Relaxed surfaces of NbMo (Pm-3m)

Miller indices refer to the conventional cell with roughly a = 3.2 Å. A slab's termination, or an adsorbate's site, needn't be the most stable one. Unless it was free, the lattice is the bulk crystal's, which may come from another functional.

A (100) slab (6 Mo and 6 Nb atoms), relaxed in r2SCAN:
12
Lattice="3.2189 0 0 0 6.4378 0 0 0 24.4368" pbc="T T F"
Nb 0 0 7.687
Mo 1.609 1.551 9.022
Mo 1.609 4.887 9.022
Nb 0 3.219 10.527
Nb 0 0 10.701
Mo 1.609 1.609 12.218
Mo 1.609 4.828 12.218
Nb 0 3.219 13.736
Nb 0 0 13.91
Mo 1.609 1.668 15.414
Mo 1.609 4.77 15.414
Nb 0 3.219 16.75

A (100) slab with C added as an adsorbate (1 C, 12 Mo and 12 Nb atoms), relaxed in r2SCAN with the first 14 atoms held:
25
Lattice="6.4378 0 0 0 6.4378 0 0 0 24.4368" pbc="T T F"
Nb 0 0 6.437
Nb 3.219 0 6.437
Mo 1.609 1.551 7.772
Mo 4.828 1.551 7.772
Mo 1.609 4.887 7.772
Mo 4.828 4.887 7.772
Nb 0 3.219 9.277
Nb 3.219 3.219 9.277
Nb 0 0 9.451
Nb 3.219 0 9.451
Mo 1.609 1.609 10.968
Mo 4.828 1.609 10.968
Mo 1.609 4.828 10.968
Mo 4.828 4.828 10.968
Nb 0 0 12.503
Nb 0 3.219 12.512
Nb 3.219 3.218 12.524
Nb 3.219 0 12.672
Mo 1.537 1.576 14.227
Mo 4.9 1.574 14.227
Mo 1.537 4.863 14.227
Mo 4.899 4.862 14.226
C 6.436 6.437 14.745
Nb 3.217 3.217 15.583
Nb 6.437 3.22 15.56

A (100) slab with O added as an adsorbate (12 Mo, 12 Nb and 1 O atoms), relaxed in r2SCAN with the first 14 atoms held:
25
Lattice="6.4378 0 0 0 6.4378 0 0 0 24.4368" pbc="T T F"
Nb 0 0 6.437
Nb 3.219 0 6.437
Mo 1.609 1.551 7.772
Mo 4.828 1.551 7.772
Mo 1.609 4.887 7.772
Mo 4.828 4.887 7.772
Nb 0 3.219 9.277
Nb 3.219 3.219 9.277
Nb 0 0 9.451
Nb 3.219 0 9.451
Mo 1.609 1.609 10.968
Mo 4.828 1.609 10.968
Mo 1.609 4.828 10.968
Mo 4.828 4.828 10.968
Nb 3.224 3.229 12.502
Nb 6.433 3.229 12.502
Nb 0.004 0.016 12.66
Nb 3.214 0.016 12.66
Mo 4.829 1.74 14.133
Mo 1.61 4.757 14.134
Mo 1.609 1.62 14.191
Mo 4.828 4.934 14.181
Nb 0.019 3.233 15.566
Nb 3.2 3.233 15.566
O 1.61 2.262 16.326

A (100) slab with O added as an adsorbate (12 Mo, 12 Nb and 1 O atoms), relaxed in r2SCAN with the first 14 atoms held:
25
Lattice="6.4378 0 0 0 6.4378 0 0 0 24.4368" pbc="T T F"
Nb 0 0 6.437
Nb 3.219 0 6.437
Mo 1.609 1.551 7.772
Mo 4.828 1.551 7.772
Mo 1.609 4.887 7.772
Mo 4.828 4.887 7.772
Nb 0 3.219 9.277
Nb 3.219 3.219 9.277
Nb 0 0 9.451
Nb 3.219 0 9.451
Mo 1.609 1.609 10.968
Mo 4.828 1.609 10.968
Mo 1.609 4.828 10.968
Mo 4.828 4.828 10.968
Nb 3.235 3.219 12.511
Nb 6.421 3.219 12.511
Nb 3.228 0 12.647
Nb 6.429 0 12.647
Mo 1.609 1.649 14.106
Mo 1.609 4.789 14.106
Mo 4.828 1.575 14.174
Mo 4.828 4.863 14.174
Nb 0.129 3.219 15.596
Nb 3.09 3.219 15.596
O 1.609 3.219 16.873
